Relaxed structures: P-6m2 WC(10-10) on P63/mmc PtSn(10-10)

8 cells of WC(10-10) on 3 of PtSn(10-10), with [1-213] along [1-210]; the film is strained by +2.7% and +0.1% in the plane and −0.9% along its normal. The learned potential PET-MAD placed the film on the substrate, for up to three pairs of terminations. DFT then relaxed up to 6 Å on each side of the interface, with the rest of the substrate held and the rest of the film rigid, and the same atoms of each slab alone.

The interface (40 C, 24 Pt, 24 Sn and 40 W atoms), relaxed in r2SCAN+rVV10:
128
Lattice="4.1281 0 0 0 16.3988 0 0 0 38.4" pbc="T T F"
Sn 4.127 1.37 6.667
Sn 4.127 6.836 6.667
Sn 4.127 12.302 6.667
Pt 2.061 2.757 7.723
Pt 2.06 5.452 7.726
Pt 2.061 8.223 7.723
Pt 2.06 10.918 7.726
Pt 2.061 13.689 7.723
Pt 2.06 16.384 7.726
Sn 4.127 4.101 8.86
Sn 4.127 9.567 8.86
Sn 4.127 15.034 8.86
Sn 2.066 1.369 10.058
Sn 2.066 6.836 10.058
Sn 2.066 12.302 10.058
Pt 4.126 -0.001 11.237
Pt 4.127 2.734 11.239
Pt 4.126 5.465 11.237
Pt 4.127 8.2 11.239
Pt 4.126 10.932 11.237
Pt 4.127 13.667 11.239
Sn 2.064 4.1 12.413
Sn 2.064 9.566 12.413
Sn 2.064 15.032 12.413
Sn 0 1.367 13.605
Sn 0 6.833 13.605
Sn 0 12.299 13.605
Pt 2.058 5.474 14.681
Pt 2.066 8.232 14.724
Pt 2.073 0.011 14.799
Pt 2.058 2.722 14.845
Pt 2.089 13.672 14.797
Pt 2.062 11.001 14.921
Sn 4.121 4.1 15.838
Sn 4.126 9.658 15.873
Sn 0.018 14.933 15.963
Sn 1.876 6.774 17.004
Sn 2.193 1.636 17.331
Sn 2.148 12.211 17.512
Pt 0.166 0.108 18.038
Pt 3.973 8.182 17.958
Pt 3.889 5.396 18.066
Pt 0.2 13.529 18.921
Sn 2.239 15.246 19.103
Sn 1.819 4.39 19.253
Sn 1.87 8.986 19.296
Pt 3.958 2.547 19.388
Pt 3.726 10.872 19.363
C 0.75 13.861 21.044
C 0.709 1.598 21.111
C 2.868 3.575 21.142
C 0.81 5.647 21.112
C 2.787 7.744 21.119
C 2.873 11.771 21.099
C 2.758 15.909 21.138
C 0.747 9.795 21.152
W 2.817 1.561 21.83
W 2.843 5.681 21.797
W 0.76 7.71 21.808
W 0.772 11.822 21.806
W 2.847 13.857 21.776
W 0.749 15.927 21.804
W 0.757 3.604 21.876
W 2.846 9.78 21.888
C 1.772 0.535 23.489
C 3.85 2.59 23.516
C 1.811 4.648 23.505
C 3.861 6.696 23.485
C 1.787 8.743 23.513
C 3.87 10.803 23.513
C 1.809 12.851 23.467
C 3.854 14.891 23.469
W 3.848 0.542 24.318
W 1.793 2.593 24.329
W 3.862 4.647 24.327
W 1.798 6.695 24.318
W 3.86 8.744 24.331
W 1.797 10.801 24.328
W 3.865 12.851 24.31
W 1.79 14.895 24.311
C 0.764 1.57 25.992
C 2.828 3.619 25.992
C 0.764 5.669 25.992
C 2.828 7.719 25.992
C 0.764 9.769 25.992
C 2.828 11.819 25.992
C 0.764 13.869 25.992
C 2.828 15.918 25.992
W 2.826 1.572 26.822
W 0.762 3.622 26.822
W 2.826 5.672 26.822
W 0.762 7.722 26.822
W 2.826 9.772 26.822
W 0.762 11.822 26.822
W 2.826 13.871 26.822
W 0.762 15.921 26.822
C 1.791 0.545 28.482
C 3.855 2.595 28.482
C 1.791 4.645 28.482
C 3.855 6.695 28.482
C 1.791 8.745 28.482
C 3.855 10.795 28.482
C 1.791 12.844 28.482
C 3.855 14.894 28.482
W 3.857 0.548 29.328
W 1.793 2.598 29.328
W 3.857 4.648 29.328
W 1.793 6.698 29.328
W 3.857 8.748 29.328
W 1.793 10.797 29.328
W 3.857 12.847 29.328
W 1.793 14.897 29.328
C 0.759 1.573 31.031
C 2.823 3.623 31.031
C 0.759 5.673 31.031
C 2.823 7.722 31.031
C 0.759 9.772 31.031
C 2.823 11.822 31.031
C 0.759 13.872 31.031
C 2.823 15.922 31.031
W 2.825 1.574 31.732
W 0.761 3.624 31.732
W 2.825 5.674 31.732
W 0.761 7.723 31.732
W 2.825 9.773 31.732
W 0.761 11.823 31.732
W 2.825 13.873 31.732
W 0.761 15.923 31.732

The strained slab of P-6m2 WC(10-10) alone (40 C and 40 W atoms), relaxed in r2SCAN+rVV10:
80
Lattice="4.1281 0 0 0 16.3988 0 0 0 24" pbc="T T F"
C 0.769 1.618 6.746
C 2.833 3.668 6.747
C 0.769 5.718 6.747
C 2.833 7.768 6.747
C 0.769 9.818 6.747
C 2.833 11.867 6.747
C 0.769 13.917 6.747
C 2.833 15.967 6.747
W 2.833 1.618 7.323
W 0.769 3.668 7.323
W 2.833 5.718 7.323
W 0.769 7.768 7.323
W 2.833 9.818 7.323
W 0.769 11.867 7.323
W 2.833 13.917 7.323
W 0.769 15.967 7.323
C 1.801 0.593 9.032
C 3.865 2.643 9.032
C 1.801 4.693 9.032
C 3.865 6.743 9.032
C 1.801 8.793 9.032
C 3.865 10.842 9.032
C 1.801 12.892 9.032
C 3.865 14.942 9.032
W 3.865 0.593 9.848
W 1.801 2.643 9.848
W 3.865 4.693 9.848
W 1.801 6.743 9.848
W 3.865 8.792 9.848
W 1.801 10.842 9.848
W 3.865 12.892 9.848
W 1.801 14.942 9.848
C 0.77 1.617 11.52
C 2.834 3.667 11.52
C 0.77 5.717 11.52
C 2.834 7.766 11.52
C 0.77 9.816 11.52
C 2.834 11.866 11.52
C 0.77 13.916 11.52
C 2.834 15.966 11.52
W 2.832 1.62 12.349
W 0.768 3.669 12.349
W 2.832 5.719 12.349
W 0.768 7.769 12.349
W 2.832 9.819 12.349
W 0.768 11.869 12.349
W 2.832 13.919 12.349
W 0.768 15.969 12.349
C 1.797 0.593 14.009
C 3.861 2.643 14.009
C 1.797 4.692 14.009
C 3.861 6.742 14.009
C 1.797 8.792 14.009
C 3.861 10.842 14.009
C 1.797 12.892 14.009
C 3.861 14.942 14.009
W 3.863 0.595 14.856
W 1.799 2.645 14.856
W 3.863 4.695 14.856
W 1.799 6.745 14.856
W 3.863 8.795 14.856
W 1.799 10.845 14.856
W 3.863 12.895 14.856
W 1.799 14.944 14.856
C 0.765 1.62 16.558
C 2.829 3.67 16.558
C 0.765 5.72 16.558
C 2.829 7.77 16.558
C 0.765 9.819 16.558
C 2.829 11.869 16.558
C 0.765 13.919 16.558
C 2.829 15.969 16.558
W 2.831 1.621 17.259
W 0.767 3.671 17.259
W 2.831 5.721 17.259
W 0.767 7.771 17.259
W 2.831 9.821 17.259
W 0.767 11.87 17.259
W 2.831 13.92 17.259
W 0.767 15.97 17.259
